Relaxed structures from a DFT study of interstitial H near the interface of HfO2 on In-terminated InP(001)

They can include metastable forms and reference structures, such as a clean host or a free molecule. Learned potentials proposed many of the starting structures, and made any amorphous part.

A periodic cell (H3Hf40In48O91P40, charge +1), relaxed in r2SCAN:
222
Lattice="11.8136 0 0 0 11.8136 0 -0.8021 0.7051 27.9106" pbc="T T T"
O 1.322 1.6 0.223
In 9.155 5.591 0.155
In 11.73 8.783 0.221
In 5.251 9.212 0.203
In 8.58 0.083 0.629
In 11.281 2.877 0.564
In 2.72 0.106 1.129
H 1.625 5.284 1.152
P 7.155 4.494 1.488
P 3.958 7.514 1.644
P 10.026 7.501 1.624
P 6.838 10.457 1.811
P 4.302 1.877 1.855
P 0.904 4.453 2.031
P 1.022 10.341 1.975
P 9.883 1.569 2.175
In 5.607 6.026 2.984
In 8.428 8.963 3.14
In 2.601 8.895 3.345
In 5.541 0.164 3.366
In 2.671 3.164 3.356
In 8.355 3.164 3.363
In 11.356 6.134 3.365
In 11.445 11.89 3.476
P 6.994 7.462 4.626
P 4.169 4.687 4.694
P 9.896 10.364 4.75
P 1.176 1.626 4.774
P 6.989 1.627 4.847
P 9.898 4.606 4.795
P 1.095 7.508 4.826
P 4.032 10.468 4.775
In 11.442 3.099 6.209
In 5.514 3.152 6.248
In 2.64 6.055 6.237
In 5.564 8.967 6.173
In 8.511 11.923 6.237
In 8.427 6.072 6.254
In 11.421 8.998 6.273
In 2.583 11.946 6.286
P 10.001 1.586 7.695
P 4.05 1.664 7.701
P 1.116 4.588 7.658
P 4.082 7.548 7.713
P 9.944 7.518 7.708
P 7.042 10.428 7.675
P 1.081 10.488 7.733
P 6.984 4.592 7.751
In 8.512 3.081 9.146
In 5.572 11.965 9.077
In 2.569 3.146 9.168
In 5.518 6.076 9.24
In 11.465 6.068 9.155
In 2.572 9.008 9.189
In 8.517 8.993 9.212
In 11.45 11.954 9.252
P 7.037 1.577 10.593
P 9.995 4.57 10.587
P 4.094 10.534 10.558
P 1.116 1.693 10.659
P 3.968 4.642 10.698
P 1.084 7.547 10.669
P 7.047 7.525 10.685
P 10.034 10.397 10.721
In 5.501 3.072 11.976
In 5.552 9.082 12.045
In 2.654 12.025 12.028
In -0.289 3.248 12.135
In 8.553 6.002 12.116
In 8.508 11.891 12.079
In 2.48 6.121 12.252
In 11.453 8.901 12.321
P 9.974 1.681 13.422
P 6.968 4.506 13.439
P 1.294 10.522 13.515
P 4.127 1.635 13.597
P 4.073 7.704 13.561
P 7.006 10.485 13.591
P 9.966 7.325 13.74
P 0.919 4.761 13.794
In 2.805 3.426 14.747
In 11.353 11.881 14.682
In 8.313 2.911 14.846
In 5.618 6.136 14.787
In 8.398 8.893 14.99
In 2.954 9.389 15.101
In 5.76 12.129 15.072
O 10.17 10.205 15.162
O 3.985 5.061 15.576
In 11.03 6.014 15.766
O 7.233 1.495 15.929
O 9.502 4.331 15.873
O 7.092 7.182 15.872
O 4.475 10.625 16.016
H 2.139 8.974 16.56
O -0.378 7.962 16.707
O -0.182 11.841 16.745
O 2.514 3.088 16.807
Hf 10.717 9.877 17.036
O 0.976 5.673 17.122
O 8.627 9.055 17.152
Hf 3.156 5.13 17.416
O 5.076 1.168 17.579
O 7.02 3.641 17.68
Hf 8.955 4.101 17.773
O 3.022 7.134 17.831
O 6.832 11.252 17.783
O 9.121 2.058 17.9
O -0.059 2.853 17.929
O 10.283 5.781 17.907
Hf 7.209 7.417 17.854
Hf 4.853 10.872 17.938
Hf 7.119 1.534 18.135
Hf 3.415 2.035 18.231
Hf 1.002 7.584 18.195
O 4.418 3.867 18.335
O 5.484 6.323 18.334
O 5.835 8.819 18.262
O 0.586 9.574 18.343
O 9.765 11.149 18.312
Hf 10.94 1.097 18.359
O 2.945 11.803 18.405
Hf 0.094 4.572 18.781
O 7.869 5.625 18.915
Hf 8.125 10.197 19.02
O 2.07 4.853 19.184
Hf 6.016 4.578 19.414
Hf 4.271 7.687 19.396
O 8.52 8.002 19.397
O 4.005 9.804 19.527
O 9.95 4.177 19.599
O 0.467 11.933 19.607
Hf 1.886 10.475 19.654
O 6.31 2.604 19.826
O -0.184 6.888 19.867
O 2.166 8.218 19.922
O 7.744 12.294 19.889
Hf 9.543 6.354 19.99
O 3.097 2.485 20.157
O 10.41 1.523 20.507
O 4.178 5.637 20.484
O 6.819 9.843 20.626
O 9.516 10.162 20.607
O 5.024 12.142 20.675
O 0.349 4.06 20.77
Hf 2.363 4.303 21.124
Hf 10.97 11.511 21.244
O 0.556 9.923 21.34
Hf 6.799 1.434 21.394
O 4.88 8.019 21.361
Hf 4.992 10.245 21.402
Hf 10.279 3.32 21.458
O 6.534 5.016 21.458
O 2.842 11.123 21.481
O 9.34 5.253 21.722
Hf 0.989 7.843 21.665
Hf 3.418 1.283 21.771
O 8.266 2.776 22.034
Hf 8.23 9.929 22.122
O 2.024 2.721 22.346
O 1.841 6.012 22.297
Hf 5.061 6.157 22.29
O 5.042 2.142 22.536
O 8.235 8.007 22.504
O 6.767 11.455 22.604
O 0.453 12.302 22.614
O 9.707 11.224 22.841
O -0.444 7.724 22.925
O 2.331 8.781 22.944
O 3.929 4.567 23.034
Hf 7.899 4.637 23.14
O -0.561 3.432 23.248
Hf 1.644 10.71 23.248
O 4.665 10.239 23.392
O 2.754 0.771 23.755
O 6.554 6.074 23.841
Hf 0.802 2.096 23.915
O 4.069 6.824 24.082
Hf 2.262 5.691 24.249
O 9.131 5.973 24.302
O 8.059 9.876 24.285
O -0.028 10.028 24.303
Hf 4.637 3.03 24.414
O 6.587 3.313 24.387
O 9.012 3.458 24.541
Hf 8.078 7.767 24.476
Hf 6.285 10.963 24.601
O 10.86 0.918 24.739
O 2.243 3.672 24.734
O 6.009 8.473 24.735
Hf 3.792 8.838 24.699
O 0.247 5.899 24.779
Hf 9.903 10.807 24.805
O 5.23 0.947 24.925
Hf -0.088 8.041 24.882
Hf 10.488 4.678 25.126
O 2.497 10.369 25.098
O 2.018 7.583 25.219
O 7.996 12.115 25.22
O 9.833 8.578 25.384
Hf 7.892 2.208 25.628
Hf 5.524 6.571 25.673
O -0.032 3.235 25.847
Hf 3.423 12.099 25.773
O 1.458 1.216 25.903
O 4.92 4.668 25.941
O 4.879 10.468 26.08
O 3.737 2.394 26.422
O 7.36 6.888 26.377
Hf -0.548 1.159 26.618
O 4.209 7.836 26.623
Hf 1.861 3.306 26.718
O 10.668 11.062 26.769
O 9.518 2.118 26.976
O 9.809 5.059 27.089
O 2.159 5.199 27.054
O 0.263 8.174 27.05
O 6.766 2.288 27.307
In 2.159 7.267 27.371
O 3.119 11.549 27.729
In 5.119 3.498 27.796
H 8.54 11.223 27.812

A periodic cell (H3Hf40In48O91P40, net moment 1 μB), relaxed in r2SCAN:
222
Lattice="11.8136 0 0 0 11.8136 0 -0.8021 0.7051 27.9106" pbc="T T T"
O 1.304 1.659 0.192
In 9.25 5.441 0.153
In 11.689 8.778 0.221
In 5.257 9.224 0.231
In 8.54 0.101 0.628
In 11.228 2.962 0.555
In 2.693 0.127 1.117
H 1.631 5.271 1.152
P 7.049 4.563 1.494
P 9.949 7.536 1.601
P 3.916 7.548 1.654
P 6.816 10.485 1.842
P 4.261 1.891 1.862
P 0.982 10.376 1.958
P 0.898 4.47 2.054
P 9.861 1.588 2.155
In 5.512 6.011 3.005
In 8.427 8.99 3.146
In 8.304 3.205 3.297
In 11.306 6.179 3.315
In 2.55 8.933 3.34
In 5.502 0.194 3.378
In 2.65 3.179 3.378
In 11.402 0.094 3.471
P 6.95 7.48 4.612
P 1.135 1.64 4.78
P 6.97 1.665 4.838
P 9.863 4.628 4.759
P 4.11 4.701 4.757
P 1.051 7.529 4.819
P 9.867 10.397 4.782
P 3.998 10.486 4.783
In 11.396 3.128 6.19
In 8.393 6.09 6.223
In 5.538 8.977 6.165
In 8.477 11.961 6.239
In 5.493 3.167 6.258
In 2.576 6.081 6.254
In 11.393 9.017 6.277
In 2.548 11.965 6.287
P 9.971 1.616 7.703
P 4.023 1.677 7.709
P 1.063 4.603 7.671
P 9.911 7.527 7.704
P 4.049 7.567 7.718
P 7.011 10.449 7.673
P 1.056 10.503 7.746
P 6.966 4.614 7.755
In 5.544 11.978 9.08
In 8.487 3.106 9.152
In 2.538 3.164 9.162
In 5.492 6.093 9.234
In 11.423 6.085 9.161
In 2.551 9.027 9.195
In 8.49 9.01 9.2
In 11.422 11.975 9.249
P 7.014 1.591 10.596
P 9.969 4.585 10.606
P 4.074 10.548 10.571
P 1.095 1.708 10.664
P 3.945 4.654 10.698
P 7.024 7.54 10.684
P 1.061 7.559 10.672
P 10.01 10.409 10.719
In 5.478 3.083 11.977
In 5.537 9.095 12.049
In 2.634 12.04 12.031
In -0.309 3.259 12.14
In 8.529 6.022 12.121
In 8.486 11.902 12.076
In 2.461 6.134 12.25
In 11.432 8.915 12.319
P 9.959 1.684 13.423
P 6.949 4.516 13.44
P 1.282 10.53 13.517
P 4.111 1.643 13.605
P 4.058 7.713 13.562
P 6.991 10.496 13.598
P 9.954 7.335 13.743
P 0.906 4.769 13.8
In 11.341 11.887 14.684
In 8.297 2.918 14.84
In 2.793 3.437 14.757
In 5.607 6.15 14.787
In 8.391 8.905 14.993
In 2.945 9.399 15.105
In 5.744 12.138 15.085
O 10.165 10.209 15.167
O 3.981 5.066 15.574
In 11.038 6.016 15.762
O 7.234 1.493 15.924
O 9.502 4.328 15.857
O 7.087 7.192 15.868
O 4.473 10.621 16.027
H 2.131 8.977 16.559
O -0.366 7.96 16.704
O -0.172 11.832 16.744
O 2.524 3.093 16.815
Hf 10.727 9.872 17.038
O 0.996 5.673 17.119
O 8.634 9.049 17.152
Hf 3.179 5.137 17.426
O 5.086 1.165 17.571
O 7.032 3.634 17.672
Hf 8.966 4.093 17.761
O 3.038 7.142 17.828
O 6.842 11.247 17.783
O 9.133 2.05 17.891
O -0.042 2.842 17.923
O 10.296 5.771 17.887
Hf 7.221 7.414 17.852
Hf 4.862 10.87 17.95
Hf 7.13 1.53 18.135
Hf 3.427 2.034 18.233
Hf 1.016 7.579 18.197
O 4.436 3.863 18.333
O 5.491 6.315 18.32
O 5.852 8.814 18.273
O 0.598 9.568 18.344
O 9.776 11.14 18.313
Hf 10.951 1.09 18.362
O 2.958 11.803 18.413
Hf 0.113 4.567 18.771
O 7.882 5.619 18.904
Hf 8.133 10.191 19.028
O 2.087 4.859 19.186
Hf 6.028 4.579 19.417
Hf 4.285 7.681 19.403
O 8.533 7.994 19.396
O 4.015 9.797 19.529
O 9.967 4.169 19.578
O 0.483 11.924 19.603
Hf 1.899 10.464 19.662
O 6.32 2.601 19.82
O -0.171 6.871 19.852
O 2.179 8.207 19.923
O 7.753 12.29 19.885
Hf 9.561 6.344 19.979
O 3.116 2.488 20.154
O 10.421 1.505 20.493
O 4.201 5.645 20.477
O 6.831 9.84 20.63
O 9.523 10.153 20.609
O 5.037 12.135 20.664
O 0.361 4.061 20.757
Hf 2.37 4.31 21.134
Hf 10.988 11.493 21.244
O 0.577 9.915 21.332
Hf 6.805 1.431 21.394
Hf 10.28 3.303 21.437
O 4.891 8.023 21.365
Hf 5.006 10.241 21.413
O 6.548 5.021 21.451
O 2.865 11.114 21.488
O 9.357 5.245 21.7
Hf 1.024 7.828 21.684
Hf 3.43 1.281 21.769
O 8.275 2.771 22.007
Hf 8.24 9.928 22.134
O 2.038 2.715 22.332
O 1.879 6.009 22.315
Hf 5.078 6.16 22.302
O 5.053 2.135 22.532
O 8.234 8.011 22.517
O 6.775 11.456 22.603
O 0.472 12.284 22.605
O 9.727 11.213 22.84
O -0.429 7.742 22.916
O 2.351 8.779 22.948
O 3.957 4.569 23.029
Hf 7.908 4.641 23.137
O -0.536 3.398 23.198
Hf 1.664 10.703 23.257
O 4.698 10.221 23.404
O 2.76 0.771 23.758
O 6.569 6.073 23.841
Hf 0.83 2.075 23.915
O 4.099 6.833 24.094
Hf 2.317 5.684 24.299
O 9.157 5.97 24.258
O 8.071 9.88 24.298
O -0.003 10.024 24.312
Hf 4.646 3.032 24.424
O 6.6 3.323 24.37
O 9.027 3.452 24.499
Hf 8.105 7.757 24.496
Hf 6.303 10.979 24.614
O 10.892 0.898 24.733
O 2.303 3.64 24.713
O 0.305 5.911 24.712
Hf 3.824 8.836 24.731
O 6.039 8.46 24.774
Hf 9.925 10.806 24.81
O 5.235 0.953 24.927
Hf -0.062 8.036 24.886
Hf 10.557 4.659 25.012
O 2.525 10.373 25.102
O 2.044 7.608 25.234
O 8.008 12.142 25.187
O 9.856 8.582 25.376
Hf 7.909 2.229 25.62
O 0.027 3.186 25.737
Hf 5.567 6.573 25.706
Hf 3.434 12.101 25.795
O 1.484 1.194 25.932
O 4.923 4.67 25.915
O 4.902 10.473 26.097
O 3.75 2.4 26.443
O 7.415 6.834 26.379
Hf -0.55 1.182 26.618
O 4.235 7.834 26.648
Hf 1.868 3.304 26.7
O 10.648 11.08 26.778
O 9.527 2.146 26.949
O 10.044 5.066 26.925
O 2.168 5.23 26.924
O 0.263 8.197 27.046
O 6.76 2.315 27.291
In 2.158 7.282 27.382
H 8.449 11.26 27.732
O 3.128 11.56 27.747
In 5.12 3.528 27.811

A periodic cell (H3Hf40In48O91P40, net moment 1 μB), relaxed in r2SCAN:
222
Lattice="11.8136 0 0 0 11.8136 0 -0.8021 0.7051 27.9106" pbc="T T T"
O 1.295 1.671 0.185
In 9.203 5.386 0.161
In 5.301 9.353 0.313
In 11.397 9.042 0.402
H 9.782 10.514 0.521
In 8.827 0.263 0.632
In 11.556 3.265 0.75
In 2.691 0.174 1.139
P 7.035 4.566 1.505
P 3.991 7.636 1.637
P 1.379 4.916 1.716
P 9.918 7.464 1.664
P 6.993 10.625 1.745
P 4.27 1.945 1.842
P 1.014 10.429 2.029
P 10.058 1.809 2.159
In 5.56 6.08 3.014
In 8.471 9.046 3.135
In 11.516 6.143 3.207
In 5.601 0.264 3.306
In 8.377 3.293 3.307
In 2.651 3.369 3.273
In 2.616 8.966 3.359
In 11.466 0.207 3.507
P 6.998 7.551 4.609
P 1.233 1.762 4.746
P 9.98 4.707 4.719
P 4.164 4.755 4.749
P 4.09 10.559 4.734
P 7.04 1.719 4.81
P 1.103 7.567 4.813
P 9.916 10.47 4.76
In 2.631 0.234 6.236
In 8.521 0.194 6.234
In 5.553 3.217 6.232
In 11.454 3.182 6.176
In 8.487 6.157 6.183
In 5.58 9.035 6.162
In 11.445 9.075 6.248
In 2.631 6.13 6.251
P 4.09 1.73 7.699
P 10.025 1.661 7.686
P 1.114 4.651 7.67
P 7.042 4.669 7.712
P 4.097 7.618 7.714
P 9.971 7.589 7.693
P 7.056 10.495 7.672
P 1.124 10.571 7.696
In 8.53 3.144 9.132
In 5.583 12.015 9.081
In 2.581 3.198 9.151
In 5.547 6.124 9.206
In 11.463 6.125 9.154
In 8.53 9.046 9.195
In 2.583 9.077 9.176
In 11.471 12.006 9.225
P 7.06 1.626 10.588
P 10.006 4.617 10.598
P 4.106 10.582 10.568
P 1.133 1.737 10.653
P 3.993 4.686 10.679
P 1.097 7.601 10.662
P 7.064 7.567 10.674
P 10.054 10.442 10.709
In 5.505 3.101 11.967
In 5.562 9.11 12.037
In 2.654 12.062 12.032
In -0.283 3.276 12.133
In 8.549 6.034 12.116
In 8.517 11.922 12.072
In 2.49 6.155 12.23
In 11.454 8.932 12.318
P 9.988 1.696 13.431
P 6.968 4.526 13.442
P 1.299 10.551 13.52
P 4.138 1.66 13.601
P 4.082 7.727 13.552
P 7.015 10.506 13.593
P 9.968 7.343 13.744
P 0.93 4.792 13.787
In 2.808 3.448 14.747
In 11.347 11.883 14.702
In 8.296 2.903 14.838
In 5.604 6.145 14.786
In 8.389 8.897 14.998
In 2.951 9.397 15.1
In 5.744 12.123 15.089
O 10.167 10.203 15.177
O 3.982 5.075 15.596
In 11.016 6.002 15.77
O 7.224 1.489 15.936
O 9.489 4.313 15.873
O 7.083 7.176 15.877
O 4.465 10.622 16.04
H 2.119 8.93 16.531
O -0.392 7.938 16.721
O 2.513 3.086 16.804
O -0.183 11.817 16.764
Hf 10.714 9.857 17.048
O 0.966 5.649 17.13
O 8.62 9.038 17.158
Hf 3.15 5.113 17.438
O 5.067 1.153 17.6
O 6.999 3.612 17.695
Hf 8.93 4.079 17.771
O 3.01 7.12 17.846
O 6.826 11.233 17.788
O 9.116 2.036 17.907
O 10.263 5.752 17.905
Hf 7.195 7.391 17.862
O -0.029 2.809 17.955
Hf 4.844 10.856 17.972
Hf 7.112 1.512 18.148
Hf 3.394 2.014 18.234
Hf 0.988 7.547 18.209
O 5.471 6.297 18.346
O 5.833 8.796 18.273
O 0.593 9.541 18.343
O 9.761 11.119 18.33
Hf 10.935 1.071 18.382
O 4.405 3.844 18.352
O 2.936 11.781 18.427
Hf 0.082 4.544 18.787
O 7.85 5.593 18.929
Hf 8.111 10.165 19.027
O 2.052 4.847 19.208
Hf 5.992 4.555 19.445
Hf 4.261 7.659 19.417
O 8.508 7.967 19.396
O 3.99 9.767 19.538
O 9.936 4.134 19.582
O 0.465 11.894 19.621
Hf 1.876 10.43 19.67
O 6.306 2.574 19.847
O -0.199 6.842 19.861
O 2.152 8.171 19.948
O 7.729 12.255 19.904
Hf 9.524 6.317 19.998
O 3.086 2.466 20.151
O 10.396 1.469 20.505
O 4.167 5.623 20.498
O 6.8 9.801 20.625
O 9.506 10.101 20.612
O 5.005 12.093 20.664
O 0.313 4.05 20.777
Hf 2.317 4.295 21.163
Hf 10.96 11.448 21.249
O 0.558 9.877 21.334
Hf 6.762 1.379 21.402
Hf 10.231 3.269 21.442
O 4.841 8.003 21.389
O 6.489 4.986 21.483
Hf 4.978 10.202 21.455
O 2.85 11.054 21.509
O 9.295 5.194 21.701
Hf 0.997 7.765 21.678
Hf 3.384 1.243 21.752
O 8.239 2.716 22.043
Hf 8.208 9.869 22.12
O 1.979 2.667 22.31
O 1.844 5.976 22.347
Hf 5.014 6.136 22.334
O 5 2.085 22.526
O 8.185 7.949 22.494
O 6.693 11.362 22.622
O 0.448 12.239 22.612
O 9.661 11.215 22.828
O -0.526 7.699 22.858
O 3.922 4.538 23.07
O 2.209 8.692 23.053
O -0.61 3.364 23.215
Hf 7.85 4.589 23.152
Hf 1.648 10.67 23.262
O 4.598 10.13 23.444
O 2.75 0.752 23.756
O 6.519 6.058 23.849
Hf 0.777 2.04 23.905
O 4.024 6.823 24.14
O 9.108 5.913 24.247
O 6.538 3.267 24.314
O 8.062 9.812 24.262
O -0.058 10.01 24.264
Hf 4.589 2.986 24.401
Hf 2.268 5.653 24.421
Hf 8.069 7.705 24.484
O 8.945 3.41 24.598
Hf 6.253 10.825 24.632
O 10.836 0.89 24.726
O 2.228 3.577 24.669
O 0.244 5.898 24.688
Hf -0.107 8.024 24.764
O 6.024 8.47 24.829
Hf 9.886 10.791 24.792
Hf 3.721 8.791 24.864
O 5.253 0.877 24.952
Hf 10.499 4.622 25.025
O 2.443 10.369 25.137
O 9.841 8.516 25.332
O 7.949 11.977 25.307
O 1.925 7.636 25.411
Hf 7.77 2.115 25.583
O -0.034 3.156 25.75
Hf 5.535 6.531 25.729
Hf 3.413 12.076 25.79
O 1.447 1.187 25.917
O 4.938 4.614 25.924
O 4.813 10.403 26.128
O 3.723 2.369 26.388
O 7.401 6.789 26.375
Hf -0.624 1.208 26.62
Hf 1.853 3.239 26.661
O 2.207 5.206 26.671
O 4.196 7.714 26.677
O 10.719 11.05 26.71
O 9.362 1.939 26.948
O 10.096 5.085 26.956
O 0.007 8.066 27.23
O 6.739 2.3 27.296
H -0.572 7.324 27.473
In 2.084 7.124 27.554
In 5.111 3.503 27.814
O 3.131 11.626 27.766

A periodic cell (H3Hf40In48O91P40, charge -1), relaxed in r2SCAN:
222
Lattice="11.8136 0 0 0 11.8136 0 -0.8021 0.7051 27.9106" pbc="T T T"
O 1.35 1.635 0.196
In 9.189 5.552 0.233
In 11.681 8.845 0.235
In 5.287 9.288 0.266
In 8.659 0.148 0.557
In 11.413 3.258 0.762
In 2.708 0.152 1.138
H 10.027 4.508 1.538
P 7.019 4.566 1.481
P 3.983 7.592 1.638
P 9.988 7.598 1.621
P 1.359 4.851 1.659
P 6.896 10.566 1.823
P 4.293 1.909 1.874
P 1.034 10.372 1.99
P 10.006 1.608 2.087
In 5.555 6.058 2.998
In 11.506 6.113 3.131
In 8.458 9.034 3.134
In 8.415 3.223 3.219
In 2.629 3.336 3.23
In 5.566 0.234 3.37
In 2.623 8.936 3.35
In 11.464 0.117 3.472
P 7.005 7.509 4.604
P 1.21 1.714 4.711
P 4.158 4.715 4.718
P 9.981 4.665 4.67
P 7.06 1.706 4.802
P 1.097 7.521 4.787
P 9.917 10.418 4.771
P 4.06 10.521 4.775
In 11.453 3.155 6.139
In 2.6 0.212 6.237
In 8.528 0.172 6.22
In 5.559 3.193 6.208
In 2.638 6.105 6.22
In 8.496 6.101 6.156
In 5.588 9.002 6.155
In 11.455 9.02 6.238
P 1.12 4.622 7.645
P 10.031 1.643 7.676
P 4.086 1.71 7.681
P 7.039 4.642 7.706
P 9.968 7.544 7.683
P 4.099 7.587 7.706
P 1.109 10.538 7.7
P 7.063 10.473 7.664
In 8.533 3.122 9.122
In 2.586 3.181 9.137
In 11.474 6.095 9.139
In 5.584 11.998 9.063
In 5.553 6.104 9.2
In 8.538 9.02 9.18
In 2.589 9.055 9.165
In 11.468 11.988 9.22
P 7.058 1.609 10.581
P 1.138 1.722 10.643
P 10.01 4.598 10.59
P 4.11 10.567 10.558
P 3.996 4.669 10.674
P 1.1 7.58 10.654
P 7.069 7.553 10.669
P 10.05 10.425 10.705
In 5.511 3.09 11.966
In 5.571 9.102 12.033
In 2.663 12.054 12.024
In -0.274 3.264 12.126
In 8.559 6.024 12.112
In 8.516 11.909 12.069
In 2.498 6.142 12.226
In -0.352 8.922 12.31
P 9.99 1.688 13.421
P 6.974 4.522 13.438
P 4.088 7.721 13.548
P 1.305 10.545 13.511
P 4.14 1.655 13.603
P 7.013 10.504 13.596
P 9.975 7.34 13.741
P 0.936 4.783 13.781
In 11.356 11.882 14.697
In 8.31 2.908 14.839
In 2.815 3.448 14.755
In 5.615 6.145 14.791
In 8.399 8.901 14.999
In 2.962 9.397 15.099
In 5.749 12.128 15.102
O 10.178 10.204 15.172
O 3.986 5.08 15.591
In 11.028 6.016 15.778
O 7.238 1.493 15.927
O 9.501 4.319 15.865
O 7.089 7.187 15.874
O 4.47 10.623 16.042
H 2.113 8.945 16.521
O -0.385 7.951 16.724
O 2.518 3.096 16.808
O -0.178 11.829 16.757
O 0.978 5.664 17.126
Hf 10.722 9.87 17.051
O 8.625 9.049 17.153
Hf 3.158 5.135 17.442
O 5.074 1.168 17.578
O 7.011 3.631 17.679
Hf 8.942 4.093 17.768
O 3.016 7.142 17.842
O 6.83 11.249 17.786
O 9.122 2.051 17.901
O -0.029 2.825 17.948
O 10.276 5.763 17.89
Hf 7.203 7.413 17.862
Hf 4.849 10.872 17.977
Hf 7.117 1.53 18.146
Hf 3.408 2.03 18.238
Hf 0.995 7.563 18.224
O 4.415 3.865 18.345
O 5.474 6.317 18.334
O 5.842 8.817 18.279
O 0.6 9.557 18.342
O 9.765 11.135 18.321
Hf 10.94 1.086 18.384
O 2.944 11.798 18.425
Hf 0.093 4.558 18.787
O 7.86 5.615 18.914
Hf 8.115 10.188 19.038
O 2.063 4.871 19.207
Hf 6.002 4.582 19.437
Hf 4.263 7.674 19.426
O 8.516 7.989 19.396
O 3.994 9.784 19.537
O 9.945 4.159 19.581
O 0.47 11.908 19.612
Hf 1.884 10.445 19.683
O 6.304 2.6 19.828
O -0.199 6.858 19.858
O 2.156 8.189 19.948
O 7.735 12.285 19.892
Hf 9.541 6.337 19.989
O 3.096 2.489 20.149
O 10.41 1.497 20.501
O 4.177 5.651 20.491
O 6.813 9.827 20.632
O 9.505 10.143 20.615
O 5.013 12.116 20.644
O 0.33 4.067 20.77
Hf 2.333 4.318 21.172
O 0.561 9.905 21.338
Hf 10.973 11.479 21.258
Hf 6.773 1.423 21.402
O 4.862 8.023 21.384
Hf 4.99 10.232 21.444
Hf 10.25 3.295 21.456
O 6.511 5.024 21.462
O 2.856 11.089 21.501
O 9.327 5.24 21.699
Hf 1.01 7.802 21.727
Hf 3.396 1.268 21.757
O 8.248 2.76 22.007
Hf 8.22 9.919 22.142
O 1.999 2.69 22.311
Hf 5.033 6.156 22.336
O 1.846 5.993 22.357
O 5.021 2.11 22.518
O 8.206 8.007 22.527
O 6.719 11.425 22.598
O 0.456 12.27 22.609
O 9.697 11.221 22.844
O -0.46 7.75 22.936
O 3.938 4.549 23.042
O 2.304 8.761 22.993
Hf 7.874 4.648 23.141
O -0.577 3.381 23.205
Hf 1.648 10.695 23.275
O 4.66 10.179 23.433
O 2.749 0.758 23.748
O 6.535 6.079 23.848
Hf 0.786 2.069 23.916
O 4.054 6.821 24.132
O 6.565 3.314 24.308
O 9.116 5.977 24.259
O 8.049 9.878 24.294
O -0.034 10.042 24.321
Hf 4.614 3.025 24.411
Hf 2.264 5.682 24.424
O 8.986 3.464 24.51
Hf 8.075 7.763 24.515
Hf 6.266 10.939 24.623
O 10.871 0.915 24.744
O 2.244 3.595 24.678
O 0.234 5.926 24.759
O 6.028 8.457 24.813
Hf 3.768 8.812 24.819
Hf 9.902 10.834 24.824
O 5.219 0.937 24.93
Hf -0.087 8.057 24.914
Hf 10.474 4.686 25.098
O 2.487 10.379 25.127
O 7.969 12.125 25.167
O 1.993 7.624 25.312
O 9.824 8.598 25.392
Hf 7.843 2.216 25.587
Hf 5.537 6.559 25.738
O -0.029 3.221 25.782
Hf 3.406 12.107 25.792
O 1.454 1.22 25.904
O 4.951 4.63 25.914
O 4.866 10.459 26.114
O 3.722 2.397 26.42
O 7.402 6.816 26.399
Hf -0.62 1.257 26.649
Hf 1.849 3.277 26.677
O 2.235 5.241 26.673
O 4.215 7.785 26.672
O 10.644 11.127 26.788
O 9.416 2.094 26.914
O 9.897 5.084 26.975
O 0.204 8.221 27.069
O 6.726 2.309 27.277
In 1.991 7.166 27.534
H 8.423 11.199 27.719
In 5.098 3.508 27.814
O 3.134 11.598 27.753
